Relaxed structures: amorphous SiO2/HfO2 with an oxide layer of 75% Ga and 25% Sr

Each slab has the added oxide between SiO2 below and HfO2 above. Learned potentials melted, quenched and relaxed it. DFT then relaxed only its middle, for up to 12 steps.

A slab (Ga6Hf24O107Si24Sr2), relaxed in r2SCAN:
163
Lattice="10.5 0 0 0 10.5 0 0 0 29" pbc="T T F"
O 0.076 7.246 5.257
O 2.615 6.814 5.433
O 3.907 4.44 5.837
O 7.717 6.801 5.786
O 5.443 2.107 5.923
O 1.752 9.341 5.898
O 6.523 4.466 5.974
Si 1.427 7.761 6.008
O 3.986 0.092 6.083
O 5.176 6.732 6.075
Si 9.23 7.217 6.186
Si 3.738 6.014 6.265
O 6.92 10.473 6.269
Si 5.208 3.607 6.4
O 9.103 8.836 6.372
Si 6.545 5.991 6.542
Si 5.449 0.635 6.603
Si 2.524 10.424 6.83
Si 8.323 10.082 7.039
O 1.488 1.186 7.056
O 9.348 0.839 7.241
O 9.539 5.99 7.23
O 10.342 3.313 7.27
O 1.266 7.563 7.625
Si 0.108 1.765 7.751
O 3.376 6.123 7.85
O 5.057 3.62 8.017
Si 10.142 4.735 8.051
O 5.37 0.556 8.222
O 6.45 5.825 8.193
O 2.964 9.984 8.349
O 7.96 9.428 8.466
Si 2.001 6.512 8.621
O 1.083 5.178 8.661
Si 5.653 4.68 9.08
Si 4.172 0.146 9.228
O 9.104 4.413 9.252
O 0.218 1.822 9.374
Si 6.981 9.683 9.763
O 5.334 9.528 9.937
O 6.662 3.881 10.066
O 4.523 5.252 10.113
O 2.104 7.138 10.101
O 3.631 1.213 10.231
O 7.399 0.66 10.282
O 9.583 6.484 10.685
Si 9.418 4.891 10.752
O 7.757 8.539 10.752
Si 0.18 2.226 10.946
O 0.163 8.763 10.882
O 0.132 3.884 11.237
Si 9.297 7.981 11.248
Si 1.567 7.996 11.407
O 3.612 3.311 11.633
O 9.386 1.607 11.685
O 1.51 1.744 11.685
Si 3.137 1.789 11.675
Si 6.878 3.918 11.674
Si 4.229 4.795 11.67
Si 7.818 1.14 11.775
O 8.316 4.648 11.919
O 2.676 8.988 11.968
O 6.97 2.433 12.237
O 5.706 4.739 12.379
O 3.294 5.691 12.542
O 1.052 7.094 12.706
O 7.453 0.008 12.811
O 8.957 8.059 12.812
Ga 7.105 8.742 12.766
O 3.701 0.957 12.897
O 5.392 8.166 12.942
Hf 3.789 9.581 13.629
Ga 2.43 6.581 13.829
Sr 0.016 4.404 13.949
O 7.351 8.296 14.599
O 3.566 7.686 14.687
O 0.391 2.184 14.797
O 5.253 9.91 14.912
O 9.185 6.25 15.04
Hf 5.576 7.355 14.97
Hf 9.479 8.303 14.964
O 9.099 10.348 14.967
O 2.331 10.074 15.082
O 6.539 5.578 15.163
Ga 1.951 1.368 15.306
O 1.705 5.639 15.258
O 8.6 3.799 15.541
O 3.173 2.668 15.627
O 7.163 1.499 15.774
Hf 9.157 1.708 15.77
Si 8.058 5.334 15.761
Hf 6.991 10.011 15.841
O 0.763 7.936 16.012
Si 1.35 6.499 16.617
O 5.779 8.139 16.739
O 8.654 8.598 16.691
Sr 6.009 3.31 16.976
O 1.765 0.97 17.247
Hf 2.011 9.41 17.184
O 7.819 5.581 17.349
O 2.546 7.167 17.54
O 9.477 1.075 17.571
Hf 2.889 2.932 17.554
O 3.866 4.652 17.643
O 0.443 5.562 17.571
O 6.942 10.239 17.849
O 3.729 9.551 18.22
O 4.35 1.978 18.373
O 0.403 9.506 18.353
Hf 8.818 9.544 18.461
O 1.258 3.035 18.739
Hf 5.642 8.823 18.651
Ga 3.541 6.049 18.786
Hf 0.353 1.212 19.239
Hf 7.327 6.062 19.179
O 5.253 6.752 19.171
O 7.586 8.078 19.164
O 6.652 4.039 19.346
Hf 0.337 4.7 19.384
Ga 3.893 0.618 19.509
O 9.498 2.958 19.679
O 2.155 5.44 19.902
O 9.2 0.247 20.032
O 2.129 0.505 19.985
O 9.09 5.553 19.974
O 5.492 10.37 20.023
Ga 7.781 2.925 20.232
O 0.405 1.577 21.642
O 3.896 1.576 21.642
O 7.402 1.572 21.64
O 0.408 6.824 21.623
O 3.892 6.824 21.625
O 7.402 6.818 21.621
O 0.404 4.294 21.835
O 3.903 4.295 21.835
O 7.403 4.29 21.826
O 0.406 9.548 21.825
O 3.902 9.549 21.825
O 7.404 9.544 21.819
Hf 2.154 0.168 22.123
Hf 5.654 0.162 22.117
Hf 9.155 0.162 22.118
Hf 2.153 5.412 22.114
Hf 5.654 5.406 22.109
Hf 9.153 5.405 22.109
Hf 0.403 2.825 23.23
Hf 3.903 2.825 23.229
Hf 7.403 2.823 23.226
Hf 0.405 8.072 23.21
Hf 3.902 8.073 23.21
Hf 7.404 8.07 23.205
O 2.152 1.529 23.605
O 5.654 1.527 23.595
O 9.153 1.525 23.598
O 2.153 3.974 23.648
O 5.657 3.971 23.648
O 9.15 3.97 23.647
O 2.152 6.779 23.588
O 5.652 6.777 23.576
O 9.155 6.775 23.577
O 2.154 9.222 23.642
O 5.656 9.218 23.637
O 9.152 9.215 23.635

A slab (Ga6Hf24O107Si24Sr2), relaxed in r2SCAN:
163
Lattice="10.5 0 0 0 10.5 0 0 0 29" pbc="T T F"
O 3.533 9.895 5.314
O 1.272 0.677 5.402
O 3.287 2.171 5.37
O 3.229 7.18 5.663
O 9.991 2.781 5.756
Si 2.821 0.724 5.917
O 2.45 4.68 5.88
O 9.232 0.253 6.106
O 5.011 3.895 6.057
Si 0.002 1.269 6.163
O 7.404 2.807 6.213
Si 3.462 3.5 6.276
Si 3.416 8.642 6.344
Si 2.376 6.126 6.574
Si 8.826 3.444 6.684
O 0.836 6.633 6.736
O 8.62 5.064 6.783
Si 6.089 3.212 7.061
O 1.993 8.897 7.14
O 7.237 9.408 7.231
O 4.726 8.61 7.277
Si 8.752 9.887 7.405
O 3.221 0.674 7.523
O 6.768 6.92 7.477
O 9.786 8.64 7.578
O 0.48 1.343 7.723
Si 0.744 7.982 7.667
O 5.498 1.942 7.883
O 3.233 3.182 7.876
Si 7.53 5.58 7.899
Si 6.188 8.374 7.895
O 6.457 4.384 8.112
O 3.021 6.167 8.089
O 9.069 2.975 8.226
Si 3.953 1.817 8.425
O 8.807 0.345 8.724
Si 9.789 1.639 8.783
O 1.131 7.58 9.204
O 8.148 5.68 9.432
Si 2.59 6.901 9.47
O 6.179 8.397 9.502
O 3.608 1.703 9.988
O 3.655 7.988 9.96
O 0.025 2.039 10.13
O 2.557 5.71 10.533
Si 5.048 8.404 10.671
Si 8.172 5.083 10.95
O 8.149 3.427 11.014
O 4.931 9.965 11.084
Si 3.079 1.973 11.493
O 6.745 1.289 11.642
O 9.596 5.566 11.602
Si 0.203 1.983 11.715
O 1.658 1.272 11.914
O 2.908 3.534 11.851
O 6.942 5.584 11.874
Si 2.849 5.152 11.987
O 5.433 7.557 11.98
Si 7.963 2.233 12.104
Si 5.472 0.475 12.213
O 9.331 1.249 12.229
O 4.228 1.493 12.511
O 0.238 3.388 12.476
Si 0.004 4.963 12.801
O 4.193 5.526 12.764
O 1.551 5.546 12.901
Si 5.802 5.972 13.005
O 3.087 8.401 13.078
O 7.808 2.797 13.568
O 5.79 10.17 13.561
Ga 4.755 8.585 13.794
O 6.065 4.674 14.109
O 9.84 5.147 14.242
O 5.934 7.134 14.235
O 10.482 7.99 14.167
Ga 1.769 8.11 14.198
Si 6.835 3.374 14.748
Sr 3.567 3.331 14.801
Sr 9.363 10.323 14.756
O 5.66 2.287 15.018
Ga 9.662 6.779 15.319
O 9.998 2.054 15.631
O 4.747 9.079 15.601
Ga 5.406 0.441 15.688
O 3.468 1.236 15.899
O 8.351 8.05 15.859
O 2.137 8.305 15.906
O 7.332 0.523 15.953
O 7.773 3.594 16.037
Ga 0.005 3.82 16.003
Ga 6.534 7.414 15.992
O 1.851 4.316 16.343
O 9.904 5.558 16.681
O 6.665 5.897 16.983
Hf 8.372 1.682 17.228
Hf 3.395 8.628 17.333
O 4.253 6.761 17.484
O 9.757 10.366 17.468
O 6.342 8.405 17.564
O 4.773 10.49 17.613
O 9.656 3.34 17.729
Hf 3.326 1.444 17.84
O 4.054 3.446 17.755
Hf 8.138 4.908 17.869
Hf 2.869 5.306 17.916
Hf 8.317 8.859 18.083
O 1.823 7.167 18.222
O 7.138 2.934 18.349
O 8.831 6.937 18.344
O 2.245 10.069 18.286
O 7.52 0.28 18.602
O 1.579 1.906 18.771
Hf 0.451 0.038 19.11
Hf 5.756 6.921 19.082
Hf 5.493 3.542 19.243
Hf 0.161 6.699 19.211
Hf 0.288 3.313 19.341
O 1.49 4.927 19.28
Hf 5.813 10.11 19.31
O 6.782 5.196 19.445
O 4.608 1.59 19.634
O 4.243 5.231 19.636
O 4.394 8.543 19.58
O 10.012 8.729 19.586
O 9.696 1.566 19.738
O 9.509 4.985 19.727
O 7.075 8.491 19.775
O 5.532 3.354 21.342
O 5.533 6.855 21.338
O 5.531 10.356 21.341
O 0.284 3.348 21.358
O 0.284 6.85 21.358
O 0.282 10.347 21.355
O 3.006 3.354 21.54
O 8.258 3.356 21.547
O 3.003 6.853 21.535
O 8.26 6.858 21.547
O 3.004 10.351 21.537
O 8.256 10.36 21.548
Hf 4.123 1.603 21.823
Hf 9.374 1.606 21.842
Hf 4.122 5.105 21.822
Hf 9.375 5.106 21.843
Hf 4.122 8.603 21.82
Hf 9.374 8.609 21.841
Hf 1.543 3.35 22.937
Hf 6.784 3.357 22.93
Hf 1.542 6.851 22.937
Hf 6.784 6.858 22.927
Hf 1.542 10.349 22.935
Hf 6.783 10.359 22.93
O 0.251 1.6 23.311
O 5.493 1.61 23.298
O 0.247 5.099 23.315
O 5.491 5.111 23.296
O 0.247 8.607 23.314
O 5.492 8.608 23.294
O 2.693 1.6 23.354
O 7.934 1.61 23.364
O 2.69 5.104 23.355
O 7.931 5.108 23.359
O 2.691 8.598 23.355
O 7.931 8.609 23.36

A slab (Ga6Hf24O107Si24Sr2), relaxed in r2SCAN:
163
Lattice="10.5 0 0 0 10.5 0 0 0 29" pbc="T T F"
O 6.418 1.572 5.477
O 6.151 4.342 5.503
O 4.098 6.416 5.478
O 1.29 6.825 5.522
O 8.534 3.008 5.65
O 9.166 7.465 5.622
O 7.341 9.453 5.783
O 0.769 2.7 6.049
Si 6.956 3.012 6.046
O 4.811 10.078 6.042
O 10.021 4.987 6.112
Si 5.498 5.743 6.11
O 6.619 6.899 6.054
Si 6.309 0.128 6.236
Si 2.75 7.057 6.217
Si 10.364 6.546 6.252
Si 7.791 7.989 6.337
O 2.774 8.665 6.448
O 2.642 0.963 6.507
Si 9.867 3.431 6.457
Si 3.431 10.082 6.87
Si 2.055 2.389 7.005
O 3.116 3.634 7.025
O 5.06 5.32 7.616
O 2.64 6.227 7.611
O 6.863 2.955 7.679
O 6.517 0.387 7.821
O 10.346 6.828 7.863
O 8.091 8.083 7.944
O 9.66 3.035 8.032
Si 3.524 4.917 7.97
O 3.594 10.123 8.477
O 1.585 2.335 8.563
Si 6.589 1.735 8.706
Si 9.029 7.041 8.783
O 8.13 5.674 8.957
Si 0.036 2.133 9.133
O 10.18 0.497 9.385
O 5.178 2.084 9.428
O 3.396 4.71 9.542
O 9.873 8.143 9.759
O 7.684 1.59 9.884
Si 3.24 9.876 10.032
Si 0.039 9.581 10.184
O 1.645 9.635 10.236
O 5.881 5.27 10.336
Si 7.441 5.644 10.465
O 4.038 8.542 10.457
O 10.365 2.782 10.622
Si 4.37 4.907 10.818
O 7.901 7.211 10.857
O 3.645 0.699 10.959
Si 4.671 1.975 10.969
Si 7.392 1.083 11.396
O 7.165 9.973 11.367
O 4.184 3.428 11.521
O 8.067 4.664 11.554
O 9.948 9.355 11.742
O 3.923 6.127 11.755
O 5.986 1.709 11.904
Si 3.937 7.767 11.918
Si 9.07 7.893 11.899
Si 10.05 2.441 12.178
O 8.63 1.586 12.328
O 9.975 6.7 12.481
O 5.421 8.161 12.575
O 2.66 8.261 12.66
Si 6.709 9.118 12.69
O 0.78 1.675 12.884
Ga 8.994 5.254 13.022
O 8.02 8.25 13.124
O 9.859 3.633 13.292
Sr 1.433 9.902 13.625
O 6.506 10.221 13.844
Ga 1.155 2.43 14.611
O 7.978 5.247 14.572
O 2.786 1.625 14.695
O 3.632 9.382 14.897
Sr 8.285 2.63 15.105
Ga 5.418 9.623 15.122
O 3.291 6.789 15.307
O 1.271 4.079 15.49
Ga 7.637 6.761 15.518
O 0.027 1.229 15.556
Ga 4.073 2.202 15.728
O 6.124 7.938 15.748
O 4.379 4.055 15.85
Ga 2.795 5.131 15.772
Si 3.019 8.261 15.866
O 5.34 0.816 15.986
O 9.103 7.69 16.001
O 1.45 8.58 16.177
O 1.806 5.768 17.341
O 6.934 5.915 17.268
Hf 10.486 7.729 17.337
O 3.837 8.673 17.302
O 6.832 2.57 17.449
O 9.486 2.693 17.439
Hf 0.191 0.94 17.555
O 1.555 2.493 17.612
O 9.705 5.815 17.627
O 4.255 2.399 17.676
O 9.678 9.631 17.671
Hf 0.492 4.23 17.815
Hf 5.546 4.247 17.833
O 4.429 5.962 17.757
Hf 5.693 7.615 17.764
O 6.553 9.561 17.784
Hf 5.747 0.884 18.012
O 1.861 0.377 18.729
O 1.758 7.728 19.037
Hf 2.877 2.374 19.114
Hf 8.273 2.593 19.088
Hf 2.929 5.997 19.092
Hf 8.294 5.957 19.059
Hf 2.965 9.264 19.122
Hf 8.218 9.466 19.091
O 7.115 7.643 19.221
O 7.061 4.308 19.278
O 7.208 0.841 19.394
O 1.84 4.237 19.372
O 9.572 7.735 19.428
O 4.339 0.618 19.504
O 9.699 0.946 19.469
O 4.363 4.115 19.512
O 9.654 4.193 19.555
O 4.393 7.744 19.583
O 3.228 2.47 21.188
O 8.478 2.47 21.191
O 3.228 5.972 21.188
O 8.478 5.971 21.19
O 3.229 9.47 21.188
O 8.479 9.469 21.19
O 0.506 2.467 21.39
O 5.757 2.47 21.386
O 0.506 5.967 21.388
O 5.757 5.969 21.385
O 0.507 9.468 21.387
O 5.757 9.47 21.384
Hf 4.646 0.721 21.672
Hf 9.896 0.716 21.675
Hf 4.645 4.22 21.671
Hf 9.894 4.217 21.676
Hf 4.644 7.719 21.67
Hf 9.894 7.717 21.675
Hf 1.982 2.467 22.775
Hf 7.231 2.468 22.776
Hf 1.982 5.966 22.775
Hf 7.231 5.968 22.775
Hf 1.983 9.466 22.774
Hf 7.23 9.469 22.774
O 3.279 0.719 23.144
O 8.528 0.718 23.148
O 3.277 4.219 23.143
O 8.527 4.22 23.149
O 3.278 7.72 23.146
O 8.527 7.72 23.15
O 0.837 0.716 23.2
O 6.086 0.72 23.197
O 0.836 4.217 23.203
O 6.086 4.22 23.199
O 0.838 7.717 23.2
O 6.086 7.72 23.197

A slab (Ga6Hf24O107Si24Sr2), relaxed in r2SCAN:
163
Lattice="10.5 0 0 0 10.5 0 0 0 29" pbc="T T F"
O 2.559 4.74 5.424
O 4.433 6.752 5.438
O 5.259 4.156 5.494
O 10.474 4.151 5.761
Si 4.066 5.213 5.872
O 2.59 8.597 5.871
O 5.133 9.379 5.934
O 5.955 1.586 5.979
O 10.284 9.016 6.149
O 7.864 3.404 6.172
Si 4.122 8.143 6.277
Si 6.244 3.152 6.358
Si 1.242 4.993 6.376
O 0.971 6.608 6.407
O 7.634 10.082 6.435
Si 6.064 0.06 6.592
Si 1.165 8.214 6.578
Si 9.262 3.897 6.836
Si 8.955 9.348 7.074
O 3.843 5.244 7.471
O 9.126 5.378 7.478
O 8.441 7.936 7.648
O 5.896 3.523 7.904
O 1.379 4.453 7.928
O 4.256 7.725 7.875
O 5.434 0.229 8.092
O 9.848 2.943 8.051
O 1.408 8.662 8.111
O 6.817 6.023 8.252
Si 8.358 6.497 8.328
O 9.446 10.3 8.289
Si 3.867 6.323 8.665
Si 0.545 3.571 9.025
Si 6.134 4.733 8.965
Si 5.987 0.077 9.606
O 2.585 6.721 9.58
Si 1.862 8.228 9.588
O 4.832 5.474 9.694
Si 8.943 0.032 9.843
O 7.466 0.775 9.752
O 8.822 6.486 9.849
O 1.418 2.558 9.89
O 7.319 4.307 10.043
O 6.15 9.011 10.048
O 10.161 4.349 10.132
O 3.012 9.155 10.238
O 4.788 0.692 10.511
O 10.14 0.811 10.605
Si 8.753 5.014 10.579
O 0.621 8.083 10.592
O 8.62 9.159 10.69
Si 0.946 1.628 11.175
Si 3.552 10.377 11.19
Si 7.167 8.662 11.31
O 2.343 0.866 11.436
O 6.801 7.21 11.883
O 8.741 5.199 12.139
Sr 3.52 6.645 12.143
Si 0.392 8.174 12.207
O 0.568 2.393 12.54
O 4.168 9.614 12.5
O 6.838 9.738 12.488
O 5.107 4.94 12.761
O 1.019 6.788 12.843
O 0.977 9.553 12.757
O 9.462 8.154 13.129
Hf 7.054 5.618 13.208
Si 5.527 9.982 13.399
O 5.515 0.972 13.907
O 7.381 3.693 13.905
O 9.412 0.926 14.005
Si 0.133 2.022 14.101
Ga 10.108 6.609 14.138
Ga 10.103 9.778 14.057
O 3.102 5.38 14.277
Si 4.647 4.843 14.357
Ga 6.178 2.479 14.553
O 8.509 5.938 14.647
O 5.498 8.87 14.588
O 1.369 1.344 14.914
O 10.106 3.359 14.868
O 4.603 3.365 14.997
O 5.832 5.781 14.96
O 0.338 9.131 15.582
Hf 8.5 4.124 15.725
Ga 2.266 6.114 15.691
O 0.478 6.43 15.743
O 3.583 7.434 15.883
Si 4.5 8.773 15.866
O 3.537 10.07 15.875
Ga 1.698 10.282 15.892
O 7.081 2.661 16.148
Sr 3.633 2.059 16.991
O 8.433 5.59 17.334
O 5.358 8.496 17.259
O 2.33 5.722 17.482
O 1.597 0.498 17.598
O 1.627 3.191 17.59
O 9.095 3.188 17.576
O 8.855 8.221 17.641
O 5.658 0.833 17.662
O 8.96 0.64 17.789
Hf 0.167 7.371 17.772
O 1.952 8.298 17.776
Hf 7.326 1.861 18.005
Hf 7.119 7.1 18.025
O 5.429 5.912 18.134
Hf 3.733 7.139 18.149
Hf 0.179 1.986 18.18
O 3.852 3.555 19.022
O 6.996 3.544 19.126
Hf 2.024 4.448 19.133
Hf 8.926 4.608 19.167
O 0.106 5.955 19.229
Hf 8.863 9.707 19.216
Hf 5.353 10.046 19.2
O 7.01 8.718 19.281
Hf 1.967 9.811 19.25
Ga 5.371 4.478 19.395
O 0.128 8.701 19.371
O 3.804 8.696 19.407
O 3.615 0.662 19.64
O 0.127 3.422 19.623
O 0.231 0.691 19.737
O 7.192 0.706 19.726
O 7.512 6.112 19.695
O 3.386 6.027 19.754
O 1.914 4.818 21.324
O 5.415 4.818 21.324
O 8.917 4.818 21.323
O 1.916 10.067 21.326
O 5.414 10.067 21.325
O 8.917 10.067 21.326
O 1.915 2.092 21.518
O 5.415 2.093 21.52
O 8.913 2.093 21.517
O 1.914 7.344 21.516
O 5.415 7.344 21.519
O 8.915 7.344 21.517
Hf 0.164 0.978 21.807
Hf 3.665 0.978 21.808
Hf 7.164 0.978 21.809
Hf 0.164 6.228 21.806
Hf 3.664 6.229 21.806
Hf 7.164 6.229 21.807
Hf 1.915 3.564 22.907
Hf 5.415 3.565 22.907
Hf 8.915 3.565 22.907
Hf 1.915 8.814 22.908
Hf 5.416 8.814 22.909
Hf 8.916 8.814 22.909
O 0.164 2.417 23.33
O 3.665 2.417 23.333
O 7.164 2.416 23.336
O 0.164 4.859 23.28
O 3.664 4.858 23.28
O 7.167 4.858 23.28
O 0.165 7.666 23.332
O 3.664 7.666 23.332
O 7.165 7.666 23.334
O 0.166 10.109 23.283
O 3.665 10.108 23.284
O 7.165 10.107 23.283

A slab (Ga6Hf24O107Si24Sr2), relaxed in r2SCAN:
163
Lattice="10.5 0 0 0 10.5 0 0 0 29" pbc="T T F"
O 8.712 0.802 5.338
O 3.571 0.845 5.505
O 0.924 1.578 5.453
O 3.072 6.178 5.494
O 9.361 3.34 5.58
O 2.744 3.464 5.594
O 6.132 10.405 5.737
O 8.337 8.736 5.78
Si 9.87 1.815 5.918
O 0.664 5.128 5.902
Si 2.43 1.911 6.022
O 8.807 6.131 5.99
O 4.128 8.732 5.964
Si 2.249 4.91 6.143
Si 7.721 10.218 6.082
Si 9.651 4.77 6.324
Si 4.583 10.281 6.263
Si 3.612 7.319 6.551
Si 8.448 7.494 6.82
O 4.711 6.505 7.429
O 9.931 1.533 7.522
O 7.008 7.413 7.514
O 2.51 1.845 7.65
O 2.352 7.602 7.56
O 7.852 10.403 7.694
O 2.392 4.998 7.767
O 4.439 0.126 7.866
O 9.295 4.494 7.897
O 9.434 7.773 8.098
O 7.606 2.42 8.191
O 6.715 4.896 8.278
Si 6.062 6.389 8.289
Si 8.604 1.15 8.375
Si 7.96 3.932 8.649
Si 2.115 6.365 8.599
Si 3.667 1.329 8.668
O 4.771 2.489 9.044
O 0.687 6.557 9.341
Si 10.154 7.785 9.543
O 2.919 0.455 9.765
O 5.654 6.78 9.8
O 0.262 9.287 9.828
O 9.107 0.882 9.881
O 3.065 6.562 9.9
O 8.354 3.888 10.209
O 4.346 4.513 10.601
Si 4.416 6.111 10.625
Si 10.202 0.037 10.731
Si 4.724 2.967 10.655
O 9.29 7.494 10.92
Si 2.556 0.828 11.268
O 0.906 1.017 11.284
O 6.199 2.834 11.34
O 3.53 2.157 11.483
Si 7.425 3.929 11.531
O 6.825 5.387 11.665
O 9.349 9.905 11.968
O 4.499 6.678 12.171
Si 8.821 8.384 12.231
O 2.883 10.052 12.164
O 7.237 8.261 12.477
Ga 6.323 6.732 12.731
O 8.404 3.711 12.825
O 2.676 4.727 13.099
Ga 3.014 6.632 13.57
O 9.464 7.974 13.696
Si 2.768 9.659 13.749
Sr 0.363 4.192 13.773
O 3.574 8.3 14.027
O 1.171 6.644 14.05
O 1.183 9.326 14.054
O 4.821 3.356 14.266
Si 3.424 4.166 14.413
Ga 7.734 4.38 14.412
O 6.64 5.88 14.384
O 3.288 0.466 14.469
Si 0.399 7.988 14.528
O 3.807 5.681 15.051
O 7.115 2.723 15.194
O 2.42 3.195 15.248
O 9.167 4.271 15.545
Si 5.585 2.984 15.662
Ga 2.989 1.471 15.906
Ga 5.418 6.238 15.855
Sr 8.403 9.617 15.98
O 0.016 8.094 16.104
O 4.896 1.701 16.369
O 5.924 7.884 16.351
O 9.468 1.255 16.45
O 5.606 4.42 16.496
Ga 8.541 2.821 16.591
O 1.843 0.603 16.975
O 7.073 2.754 17.951
O 7.049 9.964 17.992
Hf 0.352 1.261 18.061
O 1.631 6.268 18.098
O 4.412 6.355 18.123
O 1.581 3.021 18.173
O 9.601 3.136 18.175
O 9.6 6.282 18.214
Hf 0.307 7.903 18.207
O 9.88 9.788 18.197
O 4.484 9.915 18.234
O 6.878 6.307 18.269
Hf 5.753 8.155 18.356
Hf 5.671 1.118 18.496
O 4.495 2.901 18.52
Hf 5.686 4.646 18.621
Hf 0.494 4.678 18.661
O 1.928 8.365 19.372
Hf 3.073 6.431 19.629
O 1.901 0.993 19.673
Hf 2.935 2.827 19.736
Hf 8.266 6.378 19.736
Hf 8.398 9.896 19.666
Hf 8.298 2.827 19.76
O 7.2 8.212 19.844
Hf 3.147 9.916 19.752
O 7.13 1.115 19.941
O 9.685 1.189 20.049
O 7.165 4.516 19.996
O 1.93 4.667 20.065
O 4.408 8.091 20.142
O 9.716 8.07 20.102
O 4.443 1.092 20.205
O 9.691 4.639 20.23
O 4.418 4.79 20.197
O 3.28 2.879 21.831
O 8.535 2.897 21.83
O 3.286 6.368 21.837
O 8.538 6.397 21.829
O 3.28 9.892 21.84
O 8.532 9.886 21.838
O 0.557 2.89 22.032
O 5.809 2.888 22.018
O 0.565 6.391 22.029
O 5.811 6.385 22.02
O 0.558 9.888 22.045
O 5.804 9.889 22.034
Hf 4.689 1.14 22.32
Hf 9.946 1.14 22.323
Hf 4.689 4.635 22.315
Hf 9.945 4.643 22.316
Hf 4.697 8.134 22.318
Hf 9.945 8.138 22.328
Hf 2.029 2.886 23.419
Hf 7.274 2.893 23.411
Hf 2.029 6.382 23.422
Hf 7.279 6.388 23.411
Hf 2.03 9.886 23.428
Hf 7.277 9.89 23.419
O 3.319 1.139 23.797
O 6.127 1.145 23.844
O 8.565 1.147 23.785
O 0.876 4.641 23.849
O 3.319 4.626 23.791
O 6.124 4.639 23.84
O 8.566 4.647 23.782
O 3.321 8.13 23.785
O 6.13 8.136 23.842
O 8.569 8.139 23.794
O 0.878 1.141 23.853
O 0.88 8.133 23.858

A slab (Ga6Hf24O107Si24Sr2), relaxed in r2SCAN:
163
Lattice="10.5 0 0 0 10.5 0 0 0 29" pbc="T T F"
O 4.519 5.859 5.415
O 4.384 8.617 5.517
O 6.736 7.377 5.554
O 4.951 3.143 5.75
O 8.844 5.83 5.893
Si 5.155 7.275 5.938
O 5.227 0.574 5.952
O 8.979 3.137 6.091
O 2.621 10.382 6.204
O 0.638 4.596 6.349
Si 4.517 4.554 6.406
Si 4.161 9.939 6.424
Si 8.043 7.101 6.489
O 8.569 0.456 6.598
Si 9.541 4.578 6.608
O 9.036 8.365 6.551
O 1.422 2.11 6.659
Si 5.426 1.963 6.767
Si 8.461 1.982 7.113
O 3.075 4.313 7.1
Si 1.598 0.597 7.24
Si 1.624 3.633 7.213
O 6.899 2.22 7.332
Si 9.264 9.726 7.388
O 0.322 10.137 7.432
O 5.689 4.797 7.513
O 5.017 7.252 7.565
O 7.51 6.721 7.987
O 4.508 1.939 8.121
O 4.37 9.854 8.063
O 9.303 4.631 8.242
Si 6.006 6.187 8.286
O 9.339 2.092 8.495
O 2.257 0.732 8.718
O 1.1 3.578 8.766
Si 3.866 0.668 8.904
O 8.564 9.489 8.855
Si 10.008 3.449 9.127
O 5.765 6.144 9.864
O 0.22 8.424 10.005
Si 9.434 9.451 10.25
O 4.326 0.736 10.417
O 9.949 0.389 10.716
O 9.567 3.371 10.703
O 6.565 3.895 10.938
O 2.138 6.671 10.911
O 3.914 4.706 10.997
Si 5.484 5.108 11.067
O 8.6 6.181 11.128
Si 1.136 7.909 11.233
Ga 8.247 4.493 11.412
O 8.62 8.763 11.513
Si 2.723 5.43 11.816
Si 4.036 1.153 11.95
Ga 9.495 1.653 11.897
O 1.724 9.264 11.942
O 2.525 1.764 12.033
Si 8.976 7.3 12.205
O 1.655 4.307 12.307
O 0.146 7.248 12.364
O 4.937 2.354 12.539
O 5.742 5.823 12.512
O 7.882 1.163 12.637
O 4.359 10.307 12.762
Ga 6.65 2.485 12.856
Si 1.692 2.782 12.975
O 0.175 2.283 13.107
O 8.019 3.771 13.089
O 3.269 6.098 13.199
Si 1.58 9.581 13.531
O 8.503 7.259 13.704
Si 4.806 6.339 13.753
O 5.155 7.871 14.105
Sr 8.118 9.563 14.151
O 0.147 9.871 14.234
O 2.297 8.366 14.337
O 2.428 0.254 14.39
O 2.385 2.908 14.456
Hf 4.318 9.579 14.579
Sr 0.651 6.566 14.737
Ga 8.063 3.797 14.897
O 6.315 3.096 15.068
O 4.957 5.472 15.087
O 5.987 0.104 15.19
O 9.076 5.128 15.491
O 8.538 2.179 15.819
Si 2.137 2.879 16.064
Hf 1.436 10.091 16.127
Ga 6.618 1.498 16.169
O 0.532 3.189 16.161
O 8.049 8.089 16.418
O 0.456 8.383 16.418
O 3.41 9.43 16.456
Hf 5.083 4.287 16.644
Ga 8.219 6.273 16.571
O 3.065 4.017 16.669
Si 9.843 2.326 16.816
O 2.359 1.502 17.005
O 10.279 0.779 17.137
O 6.712 5.426 17.248
O 5.65 2.413 17.496
O 7.048 0.241 17.821
O 5.635 7.881 17.846
O 2.308 7.039 17.888
O 9.55 6.37 17.955
Hf 7.425 8.791 18.094
Hf 3.788 8.486 18.209
O 9.39 2.905 18.258
Hf 0.33 8.081 18.337
O 1.764 9.653 18.502
O 4.479 4.947 18.588
O 9.339 9.428 18.862
O 4.342 10.276 19.045
Hf 2.538 0.972 19.133
Hf 9.416 0.947 19.224
Hf 5.803 1.267 19.195
Hf 6.158 5.986 19.237
O 1.072 4.372 19.252
Hf 2.582 5.625 19.283
Hf 9.653 5.022 19.451
O 7.687 4.77 19.625
O 7.477 7.524 19.698
O 0.732 1.585 19.786
O 4.068 2.17 19.77
O 4.129 7.173 19.824
O 7.668 1.73 19.863
O 0.711 6.878 19.873
O 2.455 0.694 21.427
O 5.948 0.692 21.428
O 9.442 0.691 21.429
O 2.452 5.95 21.402
O 5.945 5.945 21.406
O 9.444 5.947 21.403
O 2.452 3.22 21.612
O 5.947 3.218 21.622
O 9.448 3.217 21.618
O 2.454 8.477 21.6
O 5.957 8.475 21.603
O 9.452 8.475 21.601
Hf 0.7 2.106 21.91
Hf 4.199 2.102 21.914
Hf 7.697 2.104 21.916
Hf 0.703 7.36 21.881
Hf 4.204 7.358 21.882
Hf 7.702 7.357 21.885
Hf 2.451 4.698 22.991
Hf 5.948 4.698 22.998
Hf 9.449 4.698 22.993
Hf 2.455 9.936 23.005
Hf 5.955 9.936 23.007
Hf 9.452 9.936 23.006
O 0.701 0.731 23.38
O 4.201 0.73 23.389
O 7.697 0.732 23.39
O 4.196 3.548 23.435
O 0.702 3.55 23.427
O 7.7 3.551 23.433
O 0.699 5.99 23.352
O 4.197 5.99 23.36
O 7.697 5.99 23.361
O 0.704 8.788 23.419
O 4.205 8.786 23.419
O 7.706 8.787 23.424
